Relaxed point defects in Sr3Ge7Si5O27 (P1)

Each is one defect in a periodic cell, named by the atoms that it adds and removes. Nearby atoms may have rearranged, and its site needn't be the most stable one. Unless it was free, the lattice is the bulk crystal's, which may come from another functional.

Cr in place of one Ge atom (CrGe20O81Si15Sr9, charge -4, atomic moments summing to 3.4 μB), loosely relaxed in r2SCAN:
126
Lattice="-0.154 -11.2731 0.0735 -9.8778 5.5031 -0.1579 -0.1784 0.094 -14.4362" pbc="T T T"
Si -3.922 -3.99 -14.452
Si -7.168 1.604 -14.499
O -9.582 4.007 -14.464
Si -4.775 -6.877 -14.436
Si -8.473 -6.213 -14.434
O -2.399 -4.568 -14.373
O -6.342 -1.473 -14.393
Si -5.044 -0.458 -14.408
Si -0.609 -9.636 -14.194
O -4.963 -5.252 -14.232
O -9.074 -4.796 -13.864
O -7.338 -6.463 -13.352
O -8.639 -2.082 -13.43
O -4.395 -3.033 -13.235
O -1.977 -1.882 -13.245
O -5.144 -7.765 -13.121
O -1.047 -6.122 -13.076
O -1.23 -8.772 -12.975
O -4.314 -0.342 -12.973
O -7.446 2.178 -13.014
Sr -10.076 1.889 -12.416
Sr -6.856 -3.789 -12.296
Ge -10.127 -1.914 -12.203
Ge -3.498 -1.817 -12.116
Ge -6.634 3.637 -12.147
Sr -3.489 -9.338 -11.742
O -9.3 -0.387 -11.42
O -2.617 -3.276 -11.276
O -6.161 -6.039 -11.245
O -8.261 3.698 -11.158
O -9.25 -3.182 -11.147
O -2.766 -0.469 -11.072
O -4.992 -1.968 -10.96
O -5.771 2.555 -10.933
O -1.695 -7.433 -10.821
Ge -8.514 -0.379 -9.855
O -8.807 -5.286 -9.785
O -4.645 -4.337 -9.771
Si -9.777 -3.967 -9.799
Si -3.1 -3.815 -9.825
O -7.205 -1.563 -9.815
Si -8.828 4.371 -9.799
O -1.438 -10.046 -9.719
O -3.95 -7.127 -9.699
Ge -5.306 -5.985 -9.72
O -0.544 -1.523 -9.657
Si -5.599 -1.215 -9.668
O -5.365 0.399 -9.712
O -7.829 1.258 -9.708
Si -6.273 1.762 -9.602
Si -2.349 -6.752 -9.515
O -2.184 -5.132 -9.529
Ge -1.961 -0.461 -9.51
O -2.823 -2.635 -8.783
O -9.671 -0.344 -8.567
O -9.479 -3.119 -8.474
O -6.402 -5.827 -8.382
O -8.33 3.737 -8.404
O -5.964 2.608 -8.279
O -5.25 -1.773 -8.197
O -1.975 -7.453 -8.113
O -2.999 -0.156 -8.138
Ge -7.007 -7.172 -7.206
Ge -0.306 -7.225 -7.222
Ge -3.619 -1.82 -7.24
Sr -6.747 -3.596 -7.024
Sr -9.823 1.944 -7.007
Sr -3.436 -9.178 -6.732
O -8.499 -1.766 -6.624
O -1.968 -1.95 -6.485
O -5.372 -7.077 -6.357
O -4.304 -3.261 -6.308
O -7.933 -5.823 -6.228
O -0.958 -5.851 -6.145
O -4.131 -0.596 -5.871
O -7.608 3.018 -5.942
O -0.95 -8.352 -5.823
O -1.546 0.643 -5.403
Ge -6.362 1.567 -5.315
O -8.027 0.636 -5.119
Ge -3.161 -4.253 -4.991
Ge -8.31 -1.163 -4.97
O -6.648 -1.905 -4.948
O -0.123 -1.898 -4.91
Ge -1.757 -1.111 -4.889
Ge -8.372 4.489 -4.794
O -3.446 -7.566 -4.684
Ge -5.098 -6.755 -4.631
Cr -1.635 -6.823 -4.622
Ge -0.445 -9.561 -4.504
Ge -5.172 -0.991 -4.494
O -4.746 -4.974 -4.386
O -8.779 -2.99 -4.024
O -2.443 -2.8 -3.966
O -9.418 -5.394 -3.908
O -6.763 -6.18 -3.84
O -2.169 -5.268 -3.751
O -9.681 -0.796 -3.807
O -5.593 2.953 -3.789
O -5.615 0.498 -3.702
O -2.644 -0.479 -3.392
O -1.372 -8.471 -3.275
O -8.275 3.345 -3.347
O -4.823 -2.145 -3.229
Sr -0.205 -3.85 -3
Sr -6.595 -3.881 -2.944
Sr -3.634 1.8 -2.742
Ge -9.756 -2.186 -2.505
Ge -6.9 -7.503 -2.41
Ge -3.197 -1.988 -2.396
O -8.057 -1.914 -1.706
O -3.923 -3.475 -1.473
O -1.517 -2.104 -1.488
O -5.211 -7.414 -1.424
O -7.598 -6.041 -1.421
O -0.705 -6.371 -1.304
O -7.313 2.518 -1.233
O -0.182 -9.015 -1.138
O -3.786 -0.778 -1.113
O -5.482 0.933 -0.27
Si -7.78 -1.352 -0.209
O -2.959 -7.201 -0.147
Si -1.147 -1.316 -0.123
O -8.065 0.258 -0.13
O -1.328 0.308 -0.1
Si -1.668 -6.201 -0.039

Cr in place of one Ge atom (CrGe20O81Si15Sr9, charge -3, atomic moments summing to 1.1 μB), loosely relaxed in r2SCAN:
126
Lattice="-0.154 -11.2731 0.0735 -9.8778 5.5031 -0.1579 -0.1784 0.094 -14.4362" pbc="T T T"
Si -5.112 -0.511 -14.473
Si -7.217 1.59 -14.516
Si -8.438 -6.169 -14.433
Si -3.942 -4.035 -14.436
Si -8.032 -1.274 -14.382
O -9.588 4.091 -14.417
O -3.074 -7.166 -14.273
Si -4.709 -6.947 -14.318
O -2.436 -4.614 -14.151
O -8.242 0.346 -14.199
O -0.719 -6.261 -13.339
O -2.016 -1.922 -13.309
O -7.514 2.554 -13.268
O -4.477 -3.13 -13.2
O -7.593 -6.049 -13.055
O -8.376 -2.141 -13.053
O -4.324 -0.461 -13.057
O -0.974 -8.93 -12.976
O -5.228 -7.488 -12.888
Sr -10.063 1.857 -12.547
Ge -10.062 -1.97 -12.203
Ge -3.494 -1.853 -12.149
Ge -6.92 -7.493 -12.018
Sr -3.552 -9.305 -11.909
Sr -6.757 -3.722 -11.845
O -9.362 -0.337 -11.377
O -2.615 -3.289 -11.32
O -2.691 -0.455 -11.154
O -8.439 3.657 -11.204
O -1.829 -7.404 -11.141
O -5.952 2.465 -11.021
O -6.431 -6.099 -10.857
O -9.295 -3.011 -10.876
O -4.91 -1.959 -10.887
Si -3.112 -3.885 -9.898
Ge -8.479 -0.398 -9.867
O -3.977 -7.188 -9.842
O -8.785 -5.245 -9.752
O -4.667 -4.414 -9.838
O -7.136 -1.56 -9.769
Si -8.805 4.409 -9.818
O -1.424 -9.994 -9.651
Si -2.375 -6.807 -9.745
O -2.194 -5.203 -9.67
O -5.313 0.406 -9.668
Si -9.769 -3.939 -9.633
Si -5.519 -1.21 -9.583
Ge -1.916 -0.399 -9.579
Si -6.247 1.759 -9.593
Ge -5.308 -6.064 -9.522
O -0.514 -1.472 -9.459
O -7.799 1.221 -9.525
O -2.705 -2.807 -8.798
O -9.666 -0.357 -8.596
O -8.135 3.768 -8.517
O -1.885 -7.523 -8.41
O -5.768 2.656 -8.333
O -9.417 -3.203 -8.245
O -2.956 -0.262 -8.184
O -5.121 -1.824 -8.146
O -6.059 -5.927 -7.949
Sr -9.875 1.969 -7.484
Ge -0.4 -7.178 -7.299
Ge -3.387 -1.931 -7.322
Ge -6.972 -7.398 -7.126
Sr -6.829 -3.594 -6.806
Sr -3.455 1.913 -6.82
O -3.977 -3.456 -6.48
O -1.676 -1.983 -6.55
O -8.722 -1.544 -6.464
O -1.294 -5.801 -6.284
O -7.672 2.45 -6.342
O -1.315 -8.207 -6.066
O -7.931 -6.108 -6.122
O -5.673 -7.552 -5.779
O -3.714 -0.95 -5.746
O -5.449 0.899 -5.704
O -1.635 0.687 -5.384
O -6.577 -1.627 -5.26
Ge -0.307 -9.491 -5.059
Ge -1.852 -1.083 -4.965
Cr -1.823 -6.795 -4.866
O -5.505 -4.705 -4.893
Ge -6.666 1.963 -4.881
Ge -8.306 -1.029 -4.815
O -3.438 -7.719 -4.723
Ge -3.873 -3.733 -4.722
Ge -5.178 -0.667 -4.691
Ge -4.795 -6.429 -4.61
Ge -8.626 -6.526 -4.527
O -0.15 -1.64 -4.485
O -3.21 -5.401 -4.321
O -7.876 0.668 -4.31
O -2.322 -2.961 -3.964
O -0.205 -6.08 -3.94
O -7.64 3.329 -3.802
O -1.246 -8.266 -3.623
O -8.434 -2.363 -3.589
O -4.689 -2.44 -3.59
O -8.687 -5.204 -3.435
O -2.617 -0.539 -3.374
O -5.541 2.136 -3.413
O -5.627 -6.43 -3.055
Sr -9.85 1.794 -3.118
Sr -3.261 -9.468 -2.642
Sr -6.75 -4.098 -2.622
Ge -9.946 -1.988 -2.552
Ge -3.164 -2.032 -2.442
Ge -6.33 3.416 -2.337
O -1.058 -6.142 -1.538
O -3.832 -3.479 -1.462
O -1.482 -2.094 -1.502
O -7.456 2.132 -1.493
O -0.887 -8.796 -1.267
O -7.319 -6.537 -1.25
O -3.955 -0.803 -1.281
O -8.589 -1.899 -1.236
O -5.014 -7.987 -1.082
O -8.867 -4.761 -0.239
O -1.408 0.311 -0.153
O -6.229 -1.607 -0.125
Si -1.145 -1.302 -0.132
O -5.531 0.909 -0.097
Si -0.511 -9.687 0.008
Si -1.66 -6.203 -0.036
O -4.776 -5.431 -0.047
